Relaxed structures from a DFT study of the reaction Na-O + H2O → Na-OH + H-O of one molecule with one Na-O bond in amorphous Na2Si2O5

They can include metastable forms, forms that only their symmetry keeps from distorting, and reference structures, such as a clean host or a free molecule. Many lattices were held, and may come from another functional. Learned potentials proposed many of the starting structures, and made any amorphous part.

A cell of the film after the reaction (2 H, 24 Na, 61 O and 24 Si atoms), relaxed in r2SCAN+rVV10:
111
Lattice="11.727 -0.1606 0.0429 -0.1636 11.0935 -0.3904 0.0427 -0.3998 11.1736" pbc="T T T"
Si 5.958 8.556 -0.186
H 9.462 10.524 -0.162
O 5.559 1.452 0.062
O 4.419 8.346 0.222
O 6.21 5.554 0.412
Na 0.701 6.957 0.652
O 9.375 10.496 0.797
Na -0.059 10.618 0.878
Na 9.529 8.071 0.965
Na 8.208 1.278 1.099
O 6.919 8.336 1.122
O 1.167 1.617 1.395
Na 7.865 4.281 1.406
Na 10.985 2.7 1.479
Na 2.13 4.55 1.504
Si 3.661 8.051 1.639
O 2.763 6.761 1.697
Si 5.351 1.68 1.754
O -0.042 5.033 1.839
O 5.655 3.231 1.935
O 11.567 8.456 1.926
O 3.741 1.312 1.964
O 2.899 9.457 2.015
Na 4.873 5.372 2.073
O 6.375 0.713 2.48
Si 2.236 1.609 2.572
Si 6.505 8.112 2.707
O 9.444 6.08 2.784
O 4.878 7.927 2.757
Na 8.539 10.827 2.802
O 9.308 2.114 3.12
Si 10.946 5.429 3.151
O 6.936 6.585 3.215
O 2.249 3.026 3.373
Si 2.368 10.015 3.428
Si 11.562 8.281 3.492
O 1.841 0.372 3.617
O 7.094 9.232 3.638
Si 8.265 5.949 3.937
O -0.02 6.819 3.896
O 7.978 4.301 3.959
O 4.042 4.892 4.009
O 1.3 9.004 4.114
Si 9.255 3.235 4.22
Na 5.919 3.358 4.248
O 10.552 4.263 4.28
O 10.43 9.011 4.346
Na 5.802 -0.14 4.352
Na 2.344 6.625 4.402
O 3.562 10.187 4.513
Si 3.209 3.659 4.598
Na 5.28 6.425 4.996
O 4.065 2.492 5.26
Na 8.475 8.843 5.287
Na 0.022 10.627 5.342
O 8.561 6.535 5.368
O 2.114 4.412 5.588
O 9.072 2.737 5.785
O 3.997 7.938 5.935
Si 3.965 9.502 5.954
Na 10.66 7.353 6.175
O 5.379 10.343 6.189
O 7.776 0.605 6.681
Na 10.008 4.814 6.819
Si 1.275 4.71 6.92
O 0.398 6.001 6.852
Si 8.171 2.152 7.009
O 6.774 2.984 7.041
O 5.579 5.418 6.959
Na 4.087 1.359 7.107
O 2.97 10.195 7.081
Si 6.724 10.562 7.11
O 0.332 3.361 7.184
Na 7.29 6.947 7.349
O 7.541 9.241 7.327
O 11.355 9.055 7.458
O 0.285 0.718 7.641
Si 5.92 4.151 7.818
Na 3.871 6.667 7.812
Si 0.61 2.191 8.245
O 2.345 4.791 8.218
O 9.321 6.605 8.178
Si -0.036 10.489 8.254
O 9.032 2.288 8.363
O 4.593 3.355 8.449
O 2.212 2.215 8.62
Na 0.694 7.413 8.554
Na 9.239 8.794 8.7
Si 2.752 9.722 8.663
O 6.329 0.268 8.831
O 2.75 8.186 8.893
Si 3.07 3.591 9.07
O 6.859 4.564 9.103
O 1.344 10.465 9.145
O 10.235 4.427 9.273
O 3.855 10.616 9.505
O 11.379 2.173 9.6
Si 9.847 6.011 9.566
Si 9.86 2.906 9.664
O 10.628 -0.464 9.755
O 6.451 7.128 9.794
H 10.623 0.457 10.071
Si 5.583 -0.18 10.203
Si 7.021 5.655 10.324
O 10.975 6.876 10.276
O 6.22 9.643 10.393
O 3.124 3.623 10.64
O 8.596 5.874 10.664
Na 2.605 1.208 10.842
Na 5.387 3.279 10.838
O 9.211 2.57 11.063

A cell of the film after the gas was taken out (24 Na, 60 O and 24 Si atoms), relaxed in r2SCAN+rVV10:
108
Lattice="11.727 -0.1606 0.0429 -0.1636 11.0935 -0.3904 0.0427 -0.3998 11.1736" pbc="T T T"
Si 6.018 8.642 -0.178
O 5.593 1.471 0.012
O 4.476 8.497 0.232
O 6.253 5.622 0.469
Na 0.172 10.625 0.458
Na 0.778 7.053 0.667
Na 8.235 1.247 0.831
Na 9.611 7.623 0.93
Na 11.082 2.787 1.092
O 6.982 8.448 1.144
O 1.251 1.683 1.297
Na 7.846 4.236 1.404
Na 2.124 4.566 1.414
O 2.838 6.778 1.585
Si 3.693 8.097 1.611
Si 5.401 1.694 1.708
O -0.036 5.078 1.761
O 3.807 1.285 1.94
O 5.674 3.246 1.904
O 11.398 8.62 1.896
Na 4.805 5.378 2.041
O 2.857 9.457 2
O 6.455 0.738 2.425
Si 2.285 1.639 2.5
O 9.446 6.1 2.727
O 4.896 7.978 2.74
Si 6.514 8.219 2.728
O 9.299 2.163 2.983
Si 10.96 5.455 3.082
O 2.325 3.062 3.289
O 6.982 6.711 3.26
Si 2.313 10.055 3.393
O 1.852 0.427 3.541
Si 11.483 8.369 3.467
Na 8.406 0.119 3.604
O 7.021 9.371 3.673
O -0.03 6.882 3.783
O 7.999 4.339 3.895
Si 8.295 5.985 3.914
O 4.071 4.909 4.044
Si 9.273 3.256 4.121
O 1.229 9.062 4.065
Na 5.964 3.446 4.208
O 10.572 4.279 4.205
Na 5.586 0.075 4.347
O 10.41 9.034 4.434
O 3.472 10.205 4.517
Si 3.277 3.615 4.553
Na 2.216 6.623 4.638
Na 5.237 6.502 4.984
O 4.174 2.408 5.104
Na 8.436 8.817 5.265
O 8.645 6.512 5.356
O 2.19 4.221 5.638
O 9.067 2.696 5.667
Na 0.088 10.454 5.684
O 3.887 7.948 5.929
Si 3.865 9.514 5.96
O 5.275 10.357 6.196
Na 10.685 7.449 6.272
O 7.657 0.63 6.509
Na 10.015 4.881 6.676
O 0.485 5.969 6.701
Si 8.173 2.132 6.918
Si 1.295 4.636 6.903
O 5.599 5.466 6.937
Na 3.947 1.386 7.042
O 6.848 3.069 7.023
Si 6.672 10.588 7.024
O 2.862 10.197 7.087
O 0.325 3.327 7.213
O 7.5 9.275 7.249
Na 7.34 6.968 7.346
O 11.389 9.1 7.655
Si 5.916 4.183 7.787
Na 3.863 6.683 7.826
O 0.167 0.711 7.918
O 2.331 4.799 8.222
O 9.398 6.759 8.153
O 9.055 2.09 8.265
O 4.573 3.349 8.336
Si 0.555 2.208 8.363
Na 0.678 7.364 8.525
O 2.186 2.236 8.675
Na 9.181 8.954 8.734
Si 2.715 9.721 8.687
Si 11.583 10.329 8.652
O 6.375 0.313 8.774
O 2.725 8.179 8.904
O 9.922 4.386 8.978
Si 3.086 3.602 9.053
O 6.758 4.598 9.136
O 1.394 10.485 9.305
O 3.933 10.572 9.439
Si 9.838 5.963 9.464
Si 9.756 2.877 9.557
O 11.355 2.395 9.693
O 6.455 7.181 9.817
O 10.528 10.475 9.833
Si 5.636 -0.159 10.139
Si 7.003 5.695 10.335
O 11.077 6.547 10.263
O 6.344 9.714 10.37
O 3.235 3.659 10.616
O 8.592 5.911 10.581
Na 2.727 1.207 10.787
Na 5.472 3.314 10.803
O 9.044 2.657 10.95

A cell of the film with the gas or its products, at a minimum along the reaction's path (2 H, 24 Na, 61 O and 24 Si atoms), relaxed in r2SCAN+rVV10:
111
Lattice="12.013 0.8759 -0.0353 0.8504 10.7735 -0.0115 -0.0292 -0.0181 11.2346" pbc="T T T"
H 11.416 4.052 -0.028
O 1.039 3.088 0.188
O 3.204 8.4 0.301
O 7.621 10.585 0.413
Na 2.955 1.537 0.546
O 11.277 6.998 0.472
Na 7.775 5.63 0.555
Na 4.479 6.277 0.573
O 5.118 10.175 0.669
O 7.266 3.262 0.804
Si 8.382 9.287 1.019
Na 1.291 7.213 1.214
Si 4.087 9.218 1.414
Si 0.929 3.208 1.772
O 7.45 8.175 1.752
O 4.918 4.078 1.914
O 2.817 5.691 1.929
Na 9.26 3.599 1.98
Si 10.93 6.405 2.014
O 9.503 9.961 1.974
Si 6.351 3.228 2.126
O 9.473 5.822 2.094
O 12.046 2.795 2.274
O 12.15 5.369 2.318
O 4.899 8.083 2.263
O 3.091 10.12 2.333
O 5.816 1.659 2.387
O 2.435 3.089 2.439
Si 3.462 4.441 2.682
O 10.021 1.231 2.849
O 11.225 7.724 2.907
Si 6.371 8.306 3.003
O 1.048 8.631 3.077
O 6.452 9.897 3.325
Si 9.865 10.794 3.301
O 7.201 3.779 3.374
Si 11.334 2.011 3.476
Si 6.03 0.642 3.61
Si 2.211 9.67 3.654
O 7.655 0.617 3.983
Si 11.887 8.734 3.964
O 0.435 0.177 4.195
Na 8.554 5.705 4.158
O 6.617 7.328 4.218
O 3.678 4.562 4.27
O 10.682 9.846 4.329
O 10.592 3.019 4.518
Na 2.682 6.678 4.546
Na 2.723 2.282 4.611
Na 5.84 5.136 4.582
O 5.049 1.112 4.79
O 3.125 9.089 4.788
Na 8.203 2.676 5.107
O 10.605 5.651 5.16
O 12.544 8.195 5.269
Si 11.191 4.244 5.482
O 0.828 3.058 5.574
O 7.473 4.921 6.281
Na 4.787 8.442 6.293
Si 4.983 1.563 6.362
O 6.201 2.642 6.425
Na 7.477 7.202 6.453
Na 1.734 8.872 6.49
O 3.577 2.166 6.709
Na 3.347 4.428 6.71
Na 10.017 9.793 6.682
O 8.863 1.302 6.753
Na 12.246 6.627 6.757
O 3.079 6.861 6.797
O 11.061 3.822 7.089
O 6.143 10.985 7.226
Na 11.04 1.296 7.325
Si 0.777 2.763 7.282
Si 6.768 3.915 7.276
O 8.038 9.091 7.567
O 12.02 9.893 7.796
O 0.977 1.309 7.861
O 5.779 7.129 7.94
O 1.414 4.042 7.963
O 5.472 4.486 8.118
Si 7.248 10.29 8.227
Si 8.511 1.695 8.251
Si 2.838 7.039 8.339
O 7.756 3.219 8.39
Na 3.058 0.993 8.656
Na 9.725 4.236 8.834
O 1.258 6.778 8.752
O 7.346 0.693 8.885
Si 5.351 5.958 8.913
O 3.057 8.604 8.868
Si 12.218 8.918 9.008
O 9.737 1.783 9.268
O 3.698 6.01 9.289
O 10.873 8.094 9.342
Na 7.468 7.661 9.41
O 6.346 9.789 9.54
Na 11.941 2.071 10.016
Na 1.699 4.691 10.016
O 9.296 6.073 10.074
Na 5.985 3.349 10.197
O 6.095 5.856 10.321
Si 2.465 9.248 10.276
O 0.885 8.74 10.387
O 2.689 10.786 10.43
O 4.818 1.46 10.454
Si 10.131 7.327 10.552
Si 6.157 10.79 10.837
H 10.012 4.782 10.924
Na 8.349 1.46 11.083
O 9.071 8.474 11.066
O 10.397 3.896 11.156

A cell of the film with the gas or its products, at a minimum along the reaction's path (2 H, 24 Na, 61 O and 24 Si atoms), relaxed in r2SCAN+rVV10:
111
Lattice="12.013 0.8759 -0.0353 0.8504 10.7735 -0.0115 -0.0292 -0.0181 11.2346" pbc="T T T"
Na 8.395 1.357 -0.026
O 8.954 8.259 -0.024
O 0.979 3.007 0.159
O 11.249 6.886 0.334
O 3.286 8.393 0.268
O 7.656 10.523 0.44
Na 3.073 1.574 0.632
Na 4.632 6.228 0.665
O 5.191 10.154 0.727
O 7.245 3.174 0.822
Na 1.327 7.221 1.148
Si 8.422 9.255 1.1
Si 4.136 9.189 1.422
Si 0.901 3.161 1.733
O 9.646 10.037 1.841
O 4.896 4.039 1.892
O 2.83 5.703 1.924
Si 10.901 6.348 1.889
O 9.459 5.74 2.015
Si 6.317 3.178 2.13
Na 9.182 3.544 2.07
O 7.575 8.333 2.111
O 12.063 2.75 2.294
O 12.126 5.337 2.259
O 4.948 8.048 2.262
O 3.094 10.071 2.315
O 5.751 1.607 2.371
O 2.412 3.093 2.416
Si 3.45 4.432 2.665
O 11.18 7.686 2.781
O 9.992 1.264 2.943
O 0.993 8.62 2.998
Si 6.317 8.351 3.159
Si 9.866 10.77 3.26
O 7.151 3.693 3.411
Si 11.355 1.995 3.508
O 6.197 9.934 3.522
Si 5.965 0.639 3.633
Si 2.185 9.609 3.609
Si 11.845 8.678 3.862
O 8.458 11.281 3.907
Na 8.571 5.759 4.106
O 0.438 0.12 4.202
O 3.683 4.549 4.252
O 10.639 9.774 4.276
O 6.487 7.356 4.377
Na 2.651 6.617 4.499
O 10.666 3.038 4.55
Na 5.853 5.086 4.638
Na 2.774 2.347 4.653
O 3.083 8.965 4.722
O 5.11 1.28 4.825
Na 8.22 2.598 5.109
O 12.512 8.119 5.152
O 10.531 5.612 5.373
O 0.884 3.136 5.635
Si 11.24 4.228 5.553
Na 4.702 8.309 6.238
Si 5.058 1.664 6.405
O 7.561 5.009 6.4
Na 1.695 8.784 6.403
O 6.315 2.701 6.485
Na 7.439 7.322 6.489
Na 10.069 9.863 6.695
O 3.663 2.277 6.762
Na 3.355 4.475 6.796
Na 12.433 6.681 6.763
O 8.96 1.397 6.85
O 2.91 6.797 6.856
O 11.126 3.728 7.141
Si 0.837 2.788 7.35
O 6.216 11.084 7.255
Na 11.132 1.348 7.402
Si 6.833 3.971 7.355
O 8.095 9.179 7.59
Na 9.485 5.065 7.807
O 12.096 9.938 7.765
O 1.111 1.335 7.897
O 5.735 7.147 7.942
O 1.417 4.091 8.034
O 5.493 4.502 8.142
Si 8.584 1.798 8.343
Si 7.309 10.377 8.257
Si 2.793 7.031 8.413
O 7.863 3.332 8.475
Na 3.207 1.075 8.691
O 3.113 8.601 8.846
O 7.401 0.784 8.932
Si 5.351 5.976 8.938
O 1.214 6.862 8.933
Si 12.261 9.107 9.086
O 3.701 6.011 9.323
O 9.797 1.798 9.4
Na 7.433 7.72 9.419
O 6.387 9.841 9.541
O 9.404 6.31 9.578
O 10.85 8.557 9.599
Na 0.176 1.17 10.092
Na 1.424 4.748 10.107
Na 5.936 3.363 10.243
O 6.163 5.852 10.309
Si 2.623 9.312 10.254
H 9.961 2.92 10.366
O 1 9.004 10.374
O 2.963 10.825 10.413
O 4.88 1.466 10.519
Si 10.12 7.399 10.451
Si 6.197 10.786 10.878
O 10.083 3.539 11.182
H 11.004 3.871 11.154
Na 8.214 5.108 11.182

A cell of the film with the gas or its products, at a minimum along the reaction's path (2 H, 24 Na, 61 O and 24 Si atoms), relaxed in r2SCAN+rVV10:
111
Lattice="12.013 0.8759 -0.0353 0.8504 10.7735 -0.0115 -0.0292 -0.0181 11.2346" pbc="T T T"
O 1.036 2.984 0.209
O 10.016 3.614 0.152
H 10.929 3.925 0.239
O 3.186 8.365 0.35
O 7.627 10.641 0.311
O 11.048 6.778 0.378
Na 8.171 5.073 0.489
Na 2.916 1.493 0.638
Na 4.651 6.184 0.589
O 5.152 10.096 0.622
O 7.14 3.137 0.728
Si 8.413 9.408 0.991
Na 1.276 7.152 1.213
Si 4.12 9.177 1.422
Si 0.891 3.146 1.774
O 9.618 10.126 1.806
O 4.873 4.025 1.908
O 2.825 5.667 1.86
O 7.552 8.408 1.914
Si 10.848 6.327 1.991
Si 6.265 3.108 2.061
O 9.391 5.809 2.24
O 4.971 8.035 2.228
O 5.705 1.539 2.287
Na 9.228 3.534 2.268
O 12.079 5.309 2.274
O 12.077 2.732 2.36
O 3.149 10.097 2.362
O 2.39 3.091 2.482
Si 3.428 4.428 2.666
O 11.29 7.713 2.729
O 10.006 1.262 3.021
O 1.026 8.662 3.027
Si 6.376 8.353 3.067
O 7.136 3.589 3.33
Si 9.849 10.78 3.267
O 6.213 9.913 3.505
Si 5.938 0.637 3.593
Si 11.366 2.001 3.589
Si 2.221 9.636 3.651
Si 11.878 8.695 3.867
O 8.428 11.284 3.891
O 10.608 9.73 4.242
O 0.467 0.133 4.272
O 3.666 4.595 4.25
Na 8.578 5.796 4.277
O 6.63 7.349 4.26
Na 5.868 5.091 4.475
O 10.649 3.047 4.613
Na 2.682 6.642 4.56
O 5.048 1.335 4.732
Na 2.729 2.332 4.659
O 3.119 8.975 4.757
Na 8.216 2.567 5.054
O 10.642 5.691 5.221
O 12.537 8.144 5.168
Si 11.22 4.287 5.574
O 0.859 3.108 5.659
O 7.499 5.002 6.174
Na 4.834 8.354 6.181
Si 5.037 1.65 6.334
O 6.296 2.679 6.452
Na 7.588 7.284 6.48
Na 1.774 8.733 6.465
Na 10.109 9.747 6.645
O 8.962 1.245 6.696
Na 3.363 4.445 6.72
O 3.651 2.231 6.774
Na 12.336 6.66 6.786
O 3.082 6.806 6.904
O 6.227 10.997 7.043
O 11.099 3.897 7.192
Si 6.914 3.979 7.217
Na 11.163 1.163 7.394
Si 0.806 2.796 7.364
O 8.135 9.209 7.628
O 12.101 9.703 7.792
O 1.006 1.33 7.909
O 5.861 7.194 7.892
O 1.486 4.054 8.044
O 5.657 4.524 8.144
Si 8.611 1.725 8.173
Si 7.284 10.435 8.155
O 8 3.321 8.26
Si 2.93 7.004 8.462
Na 3.053 1.017 8.719
O 7.287 0.915 8.79
Si 5.546 6.006 8.884
O 1.372 6.682 8.948
O 3.076 8.585 8.944
Si 12.276 8.803 9.065
O 9.824 1.686 9.199
Na 9.931 4.116 9.152
O 10.899 7.98 9.335
O 3.93 6.055 9.385
Na 7.326 8.029 9.406
O 6.303 9.973 9.431
O 9.033 6.208 9.805
H 8.006 6.094 9.909
Na 6.132 3.061 9.978
Na 1.762 4.596 10.133
Na 11.936 2.106 10.192
O 6.492 5.979 10.208
Si 2.446 9.225 10.339
O 0.859 8.703 10.433
O 4.695 1.499 10.499
Si 10.005 7.329 10.492
O 2.654 10.761 10.495
Si 6.124 10.851 10.816
O 8.997 8.475 11.045
Na 8.73 1.686 11.175

A cell of the film after the reaction (2 H, 24 Na, 61 O and 24 Si atoms), relaxed in r2SCAN+rVV10:
111
Lattice="12.013 0.8759 -0.0353 0.8504 10.7735 -0.0115 -0.0292 -0.0181 11.2346" pbc="T T T"
O 10.027 3.6 0.067
O 1.092 2.96 0.193
H 10.892 4.006 0.215
Na 8.131 5.161 0.172
O 11.152 6.855 0.253
O 3.22 8.416 0.303
O 7.615 10.582 0.356
Na 2.994 1.521 0.684
Na 4.588 6.187 0.664
O 5.127 10.165 0.694
O 7.165 3.212 0.814
Si 8.398 9.333 1.009
Na 1.309 7.226 1.221
Si 4.108 9.191 1.445
Si 0.893 3.154 1.75
O 9.626 10.054 1.785
Si 10.853 6.375 1.867
O 7.541 8.342 1.945
O 4.846 4.058 1.959
O 2.789 5.707 1.953
Si 6.261 3.177 2.13
O 9.381 5.867 2.051
Na 9.156 3.618 2.156
O 12.046 5.323 2.178
O 4.947 8.031 2.233
O 5.704 1.598 2.329
O 12.054 2.746 2.322
O 3.114 10.048 2.411
O 2.364 3.116 2.512
O 11.27 7.748 2.632
Si 3.4 4.454 2.729
O 10.011 1.231 2.951
Si 6.349 8.336 3.078
O 1.036 8.616 3.105
Si 9.857 10.751 3.23
O 7.118 3.665 3.406
Si 11.343 1.996 3.541
O 6.222 9.911 3.459
Si 5.951 0.631 3.585
Si 2.194 9.621 3.727
O 8.443 11.281 3.845
Si 11.839 8.639 3.868
Na 8.5 5.747 4.153
O 10.598 9.716 4.23
O 0.444 0.154 4.257
O 3.638 4.584 4.314
O 6.561 7.344 4.293
O 10.623 3.016 4.587
Na 5.817 5.086 4.597
Na 2.577 6.672 4.623
Na 2.733 2.318 4.685
O 5.08 1.264 4.771
O 3.074 9.039 4.889
Na 8.179 2.566 5.09
O 12.403 7.96 5.136
O 10.46 5.627 5.27
O 0.814 3.208 5.61
Si 11.151 4.267 5.559
Na 4.766 8.175 6.162
O 7.46 4.952 6.306
Si 5.063 1.539 6.379
O 6.286 2.607 6.504
Na 7.455 7.225 6.486
O 8.847 1.204 6.733
Na 10.136 9.685 6.661
O 3.67 2.13 6.789
Na 3.424 4.365 6.783
Na 0.562 5.695 6.779
O 3.03 6.687 6.849
Na 2.23 9.794 6.859
O 6.282 10.884 7.075
O 11.098 3.766 7.16
Na 11.019 1.283 7.278
Si 0.807 2.691 7.259
Si 6.843 3.905 7.314
O 1.068 1.16 7.557
O 8.123 9.021 7.732
O 12.266 9.89 7.651
O 5.75 7.088 7.952
O 1.503 3.842 8.095
Si 8.533 1.634 8.235
O 5.532 4.433 8.177
Si 7.279 10.273 8.224
O 7.897 3.227 8.388
Si 2.84 6.989 8.378
H 9.305 6.509 8.582
Na 2.987 1.352 8.833
O 7.297 0.737 8.874
Si 5.371 5.911 8.944
O 1.254 6.757 8.851
O 3.095 8.568 8.864
Si 12.326 9.016 8.946
Na 9.94 3.986 9.1
O 9.795 1.619 9.21
O 3.724 5.978 9.344
O 10.863 8.419 9.327
O 9.383 6.295 9.524
O 6.279 9.854 9.502
Na 7.194 7.794 9.56
Na 1.646 4.651 10.107
Na 5.998 3.246 10.162
O 6.181 5.843 10.325
O 0.935 8.843 10.344
Si 2.537 9.277 10.264
Na 11.826 1.999 10.401
Si 10.136 7.496 10.399
O 2.754 10.818 10.392
O 4.754 1.481 10.489
Si 6.126 10.816 10.834
O 8.931 8.34 11.07
Na 8.633 1.683 11.178

A cell of the film after the gas was taken out (24 Na, 60 O and 24 Si atoms), relaxed in r2SCAN+rVV10:
108
Lattice="12.013 0.8759 -0.0353 0.8504 10.7735 -0.0115 -0.0292 -0.0181 11.2346" pbc="T T T"
O 1.08 3.03 0.112
O 3.235 8.37 0.262
Na 7.878 5.495 0.389
O 11.254 7.003 0.413
Na 2.983 1.542 0.546
O 7.613 10.562 0.492
Na 4.492 6.256 0.595
O 5.117 10.17 0.685
O 7.285 3.228 0.856
Si 8.382 9.248 1.049
Na 1.297 7.192 1.168
Si 4.089 9.189 1.397
Si 0.911 3.186 1.675
O 7.478 8.144 1.824
O 4.898 4.048 1.894
Si 10.924 6.372 1.934
O 2.821 5.694 1.958
O 9.494 5.718 2.005
O 9.527 9.929 1.971
O 11.971 2.804 2.191
Si 6.328 3.216 2.156
Na 9.163 3.562 2.218
O 12.171 5.372 2.219
O 4.905 8.067 2.258
O 3.061 10.072 2.294
O 5.794 1.651 2.433
O 2.399 3.072 2.412
Si 3.441 4.41 2.675
O 10.004 1.213 2.826
O 11.158 7.676 2.88
Si 6.359 8.295 3.031
O 1.002 8.594 3.039
O 6.435 9.888 3.341
Si 9.868 10.768 3.294
Si 11.329 2 3.422
O 7.161 3.771 3.419
Si 6.033 0.624 3.642
Si 2.177 9.626 3.608
Si 11.852 8.682 3.927
O 7.666 0.597 3.99
O 0.435 0.167 4.122
Na 8.55 5.798 4.108
O 3.679 4.506 4.261
O 6.575 7.337 4.27
O 10.675 9.818 4.326
O 10.587 2.997 4.479
Na 2.642 6.618 4.507
Na 2.731 2.265 4.607
Na 5.828 5.121 4.64
O 3.082 9.039 4.745
O 5.092 1.071 4.856
O 10.593 5.62 5.108
Na 8.212 2.673 5.164
O 12.52 8.141 5.225
Si 11.19 4.221 5.446
O 0.824 3.032 5.538
Na 4.771 8.339 6.197
O 7.513 4.964 6.337
Si 5.019 1.606 6.398
O 6.223 2.704 6.412
Na 1.699 8.819 6.444
Na 7.498 7.237 6.513
O 3.597 2.187 6.711
Na 3.344 4.433 6.7
Na 12.186 6.627 6.747
Na 10.022 9.88 6.692
O 3.063 6.834 6.771
O 8.916 1.387 6.882
O 11.063 3.818 7.059
Si 0.784 2.785 7.253
Si 6.774 3.957 7.305
O 6.219 11.104 7.342
Na 11.077 1.34 7.425
O 8.068 9.149 7.588
O 12.032 9.942 7.793
O 1.014 1.355 7.878
O 1.394 4.091 7.904
O 5.755 7.147 7.951
O 5.446 4.507 8.107
Si 2.818 7.03 8.312
Si 7.315 10.344 8.296
Si 8.548 1.789 8.375
O 7.716 3.265 8.461
Na 3.1 0.99 8.655
O 1.229 6.797 8.716
Na 9.726 4.359 8.78
O 3.054 8.595 8.83
Si 5.323 5.968 8.916
O 7.455 0.7 9.001
Si 12.218 8.954 8.998
O 3.668 6.011 9.279
O 10.852 8.179 9.338
O 9.756 1.997 9.42
Na 7.443 7.671 9.41
O 6.4 9.807 9.582
O 9.268 6.127 9.935
Na 1.61 4.69 9.982
Na 12.09 2.185 10.059
Na 5.978 3.371 10.235
Si 2.495 9.238 10.248
O 6.073 5.844 10.321
O 0.91 8.752 10.376
O 2.747 10.77 10.41
O 4.862 1.467 10.502
Si 10.104 7.334 10.493
Si 6.175 10.79 10.883
O 9.032 8.447 11.073
Na 8.322 1.382 11.169

A cell of the film with the gas or its products, at a minimum along the reaction's path (2 H, 24 Na, 61 O and 24 Si atoms), relaxed in r2SCAN+rVV10:
111
Lattice="10.5863 -0.2178 0.1913 -0.2059 11.5864 0.1078 0.2022 0.1109 12.012" pbc="T T T"
O 6.468 1.372 0.183
O 4.837 3.307 0.683
O 1.915 0.922 1.084
O 7.462 3.588 1.143
O 9.943 2.473 1.183
Si 9.096 3.795 1.17
Si 4.173 4.774 1.168
O 2.578 4.629 1.306
O 3.849 7.933 1.39
O 9.23 9.769 1.377
Na 10.212 0.269 1.511
Na 4.145 1.131 1.638
Na 1.452 2.816 2.027
O 5.07 5.326 2.343
O 8.628 7.339 2.313
O 9.321 4.716 2.539
H 2.06 4.787 2.563
Si 8.792 8.976 2.655
O 1.592 7.906 2.755
Na 6.018 7.238 2.907
Si 3.227 8.241 2.858
Na 6.146 3.516 3.044
O 3.22 9.872 3.085
Si 8.954 6.087 3.288
O 7.383 9.346 3.387
O 4.089 2.732 3.516
O 1.623 4.747 3.534
H 1.071 5.543 3.584
O 9.977 9.033 3.831
Si 0.515 8.118 3.948
O 4.008 7.5 4.01
Na 3.783 5.218 4.175
O 7.645 5.897 4.234
O 10.259 6.478 4.21
O 5.371 10.724 4.295
O 3.247 0.411 4.448
Si 3.776 10.555 4.451
Si 6.846 10.159 4.739
O 8.005 -0.107 4.791
Si 3.829 1.893 4.819
Na 10.568 3.658 4.997
O 6.841 3.606 5.167
O 1.133 8.378 5.392
O 9.958 1.647 5.489
Si 7.573 5.026 5.639
O 5.179 1.635 5.731
O 3.395 9.726 5.772
O 2.721 2.496 5.867
Si 8.827 0.676 6.013
O 6.777 9.213 6.017
Na 4.725 7.891 6.167
Na 1.15 0.686 6.279
Si 6.385 2.512 6.302
O 8.961 4.773 6.303
O 3.996 4.741 6.432
O 6.404 5.806 6.538
O 1.287 4.573 6.614
Na 0.171 6.387 6.577
Si 2.106 9.088 6.612
Na 9.758 9.309 6.555
O 7.594 1.582 6.805
Si 2.646 3.841 6.813
O 9.044 11.224 7.243
O 1.234 10.215 7.298
Si 5.288 4.953 7.442
O 2.697 7.938 7.52
Na 10.144 3.077 7.585
O 5.957 3.436 7.594
Na 7.418 7.691 7.678
O 9.627 7.607 7.934
Na 6.923 10.744 7.851
O 0.906 1.646 8.345
O 2.93 3.396 8.39
O 3.527 0.886 8.747
O 4.923 5.672 8.783
Si 2.294 1.982 8.988
Na 2.673 6.408 9.025
Na 7.592 2.574 9.067
Na 10.354 10.929 9.112
O 6.977 9.099 9.357
Si 9.879 7.353 9.476
Na 2.05 9.389 9.485
O 9.452 3.672 9.623
O 0.333 6.211 9.626
O 6.053 0.819 9.713
O 4.501 10.19 9.651
Si 4.527 0.208 9.813
O 8.59 6.358 10.053
Na 4.384 3.911 10.218
Si 9.607 5.063 10.322
Na 6.409 6.095 10.446
O 10.304 8.594 10.362
Si 5.819 9.44 10.36
O 8.586 0.484 10.539
O 2.223 2.213 10.626
O 6.641 3.776 10.659
Na 10.32 1.91 10.752
O 1.217 11.27 10.938
Si 7.084 0.438 11.002
O 5.299 8.128 11.134
O 2.602 7.703 11.17
O 3.969 0.447 11.32
Na 8.652 9.752 11.265
O 6.367 10.509 11.519
Si 2.333 0.777 11.552
O 4.49 5.883 11.834
Na 1.375 5.936 11.942
Si 4.003 7.474 11.873
O 9.767 4.922 11.971
Si 6.548 3.128 12.082
Na 0.838 9.327 12.073
